Relaxed point defects in ZnGe2I6 (Cm)

Each is one defect in a periodic cell, named by the atoms that it adds and removes. Nearby atoms may have rearranged, and its site needn't be the most stable one. Unless it was free, the lattice is the bulk crystal's, which may come from another functional.

Ga in place of one Ge atom (GaGe11I36Zn6, charge -1), relaxed in r2SCAN:
54
Lattice="0 -12.9275 0 -11.307 -6.4638 0.1519 5.2042 0 -14.1728" pbc="T T T"
I 2.699 -4.251 -12.391
I -4.834 -17.219 -12.273
I -1.072 -15.125 -12.295
I 2.666 -12.919 -12.265
I -1.12 -10.771 -12.312
I 2.687 -8.618 -12.349
I -1.129 -6.468 -12.268
I -4.888 -12.915 -12.209
I -4.852 -8.655 -12.249
Zn 1.397 -6.414 -11.677
Zn -2.374 -12.959 -11.586
Zn -6.116 -6.461 -11.553
I 1.416 -6.347 -9.031
I -2.368 -12.986 -8.893
I 1.143 -10.735 -8.882
I -6.06 -6.441 -8.854
I -6.047 -15.149 -8.773
I -6.259 -10.657 -8.675
I -2.515 -8.737 -8.697
I -2.409 -4.262 -8.718
I 1.292 -2.201 -8.738
Ge -4.867 -17.023 -7.25
Ge -1.004 -10.713 -7.274
Ge -1.079 -2.297 -7.213
Ge -8.612 -10.701 -7.147
Ge -4.829 -8.723 -7.094
Ga -8.608 -15.139 -7.04
I 0.05 -4.346 -5.274
I -3.704 -15.075 -5.205
I -3.693 -10.712 -5.174
I 0.035 -8.744 -5.199
I -7.357 -17.335 -5.115
I 0.088 -12.962 -5.147
I -7.454 -8.737 -5.13
I -3.749 -6.496 -5.071
I -7.503 -12.833 -4.965
Zn -1.227 -6.557 -4.646
Zn -4.984 -12.885 -4.543
Zn -8.682 -6.521 -4.524
I -1.111 -6.461 -1.858
I -4.876 -12.903 -1.785
I -1.347 -10.65 -1.683
I -8.662 -6.485 -1.727
I -5.094 -4.17 -1.655
I -1.336 -2.258 -1.709
I -8.88 -15.197 -1.607
I -8.882 -10.641 -1.617
I -5.107 -8.722 -1.621
Ge -7.44 -17.144 -0.086
Ge -3.667 -10.648 -0.091
Ge -7.468 -8.714 -0.072
Ge -3.676 -2.236 -0.128
Ge -11.217 -15.168 -0.025
Ge -11.21 -10.668 -0.048

Ga in place of one Ge atom (GaGe11I36Zn6, charge +1), loosely relaxed in r2SCAN:
54
Lattice="0 -12.9275 0 -11.307 -6.4638 0.1519 5.2042 0 -14.1728" pbc="T T T"
Zn 1.345 -6.513 -12.616
I 2.678 -8.679 -12.379
I 2.665 -4.338 -12.414
I -1.057 -15.118 -12.29
I 2.653 -12.939 -12.279
I -1.048 -10.724 -12.326
I -4.832 -8.669 -12.255
I -4.867 -17.199 -12.241
I -1.14 -6.467 -12.196
I -4.864 -12.938 -12.134
Zn -2.328 -12.912 -11.718
Zn -6.125 -6.483 -11.622
I -2.138 -12.887 -8.916
I -6.057 -6.469 -8.866
I 1.245 -2.446 -8.767
I -6.329 -10.662 -8.697
I -2.503 -8.754 -8.742
I -2.581 -4.144 -8.704
I 1.364 -10.523 -8.594
I -6.368 -15.126 -8.453
I 1.568 -6.592 -8.537
Ge -1.134 -10.686 -7.181
Ge -4.906 -8.723 -7.227
Ge -1.071 -2.25 -7.174
Ge -4.824 -4.263 -7.056
Ga -8.635 -15.087 -7.001
Ge -8.606 -10.682 -6.984
I -3.798 -10.843 -5.275
I 0.209 -8.635 -5.258
I 0.021 -12.923 -5.154
I 0.102 -4.208 -5.186
I -7.555 -17.034 -5.12
I -3.666 -15.218 -5.133
I -7.404 -8.479 -5.148
I -3.632 -6.528 -5.135
I -7.563 -13.132 -5.039
Zn -1.11 -6.436 -4.604
Zn -4.983 -13.05 -4.546
Zn -8.767 -6.368 -4.464
I -1.098 -6.469 -1.869
I -4.945 -12.942 -1.828
I -1.315 -10.639 -1.766
I -8.69 -6.426 -1.737
I -1.321 -2.255 -1.696
I -8.853 -15.151 -1.565
I -8.84 -10.656 -1.63
I -5.074 -8.693 -1.628
I -5.102 -4.24 -1.643
Ge -3.639 -10.694 -0.193
Ge -3.684 -2.244 -0.166
Ge -7.463 -17.112 -0.072
Ge -11.172 -10.66 -0.054
Ge -7.458 -8.73 -0.087
Ge -11.201 -15.192 -0.046

Ga in place of one Ge atom (GaGe23I72Zn12, atomic moments summing to 0.7 μB), relaxed in r2SCAN:
108
Lattice="-6.1028 -6.4638 -14.0208 -13.9091 -6.4638 7.2383 -10.1401 12.9275 7.1877" pbc="T T T"
I -8.663 -6.466 -12.093
I -9.81 -0.019 -8.78
I -13.582 -6.462 -8.736
I -6.224 -2.241 -8.68
I -10.047 -4.185 -8.627
I -13.805 -2.265 -8.577
I -13.813 2.258 -8.578
Ge -4.837 -4.199 -7.155
Ga -8.553 -2.303 -7.162
Ge -12.372 -4.195 -7.052
Ge -16.149 -10.665 -7.001
Ge -16.15 -2.269 -7.007
Ge -16.144 2.257 -7
I -7.468 -4.269 -5.166
I -3.682 -2.213 -5.187
I -14.992 -8.656 -5.05
I -15.004 -4.272 -5.052
I -11.173 -2.162 -5.147
I -7.528 -0.08 -5.099
I -11.232 2.198 -5.105
I -15.001 4.271 -5.052
I -18.765 -10.743 -5.01
I -11.252 -6.47 -5.006
I -18.763 -2.193 -5
I -15.023 -0.018 -4.958
I -18.768 2.189 -5.001
I -18.798 -6.47 -4.903
Zn -5 -0.036 -4.556
Zn -12.494 -0.009 -4.456
Zn -16.27 -6.465 -4.385
Zn -16.275 6.464 -4.39
Zn -20.04 -0.001 -4.336
I -4.896 -0.008 -1.821
I -16.186 -6.471 -1.651
I -12.413 -0.016 -1.719
I -16.191 6.46 -1.658
I -8.871 -2.272 -1.584
I -19.955 -0.013 -1.603
I -8.871 2.266 -1.585
I -12.649 -4.203 -1.538
I -16.406 -2.273 -1.478
I -16.414 2.26 -1.483
I -12.635 4.199 -1.535
I -20.188 -4.209 -1.444
I -23.943 -2.273 -1.386
I -23.952 2.266 -1.38
I -20.172 4.202 -1.43
Ge -7.441 -4.204 -0.065
Ge -3.677 2.267 -0.116
Ge -7.444 4.203 -0.066
Ge -14.984 -4.208 0.038
Ge -11.218 -2.267 -0.016
Ge -11.213 2.258 -0.023
Ge -14.981 4.197 0.032
Ge -22.533 -4.214 0.121
Ge -18.76 -2.276 0.081
Ge -18.749 2.261 0.086
Ge -22.516 4.199 0.138
Ge -26.291 -2.271 0.182
I -10.065 -4.275 1.932
I -6.297 -2.191 1.886
I -6.29 2.188 1.876
I -10.061 4.268 1.932
I -10.064 8.65 1.926
I -17.637 -4.305 2.022
I -13.84 -2.196 1.987
I -10.095 -0.004 2.03
I -13.825 2.181 1.973
I -17.588 4.273 2.04
I -13.866 -6.471 2.088
I -21.374 -2.2 2.09
I -17.636 -0.014 2.126
I -21.364 2.18 2.076
I -13.862 6.45 2.084
I -25.174 -0.006 2.228
Zn -7.568 0.004 2.55
Zn -15.109 0.001 2.646
Zn -11.335 6.461 2.599
Zn -22.646 -0.003 2.746
Zn -18.863 6.469 2.705
I -11.25 6.457 5.334
I -15.022 -0.002 5.38
I -18.785 6.456 5.44
I -11.471 -2.262 5.505
I -22.559 -0.005 5.481
I -11.478 2.26 5.494
I -15.247 8.729 5.547
I -11.467 10.658 5.503
I -15.251 -4.198 5.556
I -19.007 -2.258 5.607
I -19.012 2.263 5.599
I -15.234 4.201 5.551
I -26.546 2.255 5.7
I -22.777 4.2 5.651
Ge -13.817 -2.263 7.07
Ge -13.812 2.263 7.07
Ge -17.582 4.199 7.121
Ge -13.818 10.662 7.067
Ge -21.35 2.263 7.17
Ge -25.124 4.195 7.219
I -16.427 -2.191 9.076
I -16.433 2.186 9.064
I -20.2 4.27 9.123
I -20.231 -0.005 9.22
I -16.466 6.461 9.175
Zn -17.704 0 9.748
Zn -21.477 6.463 9.786
I -21.39 6.455 12.519
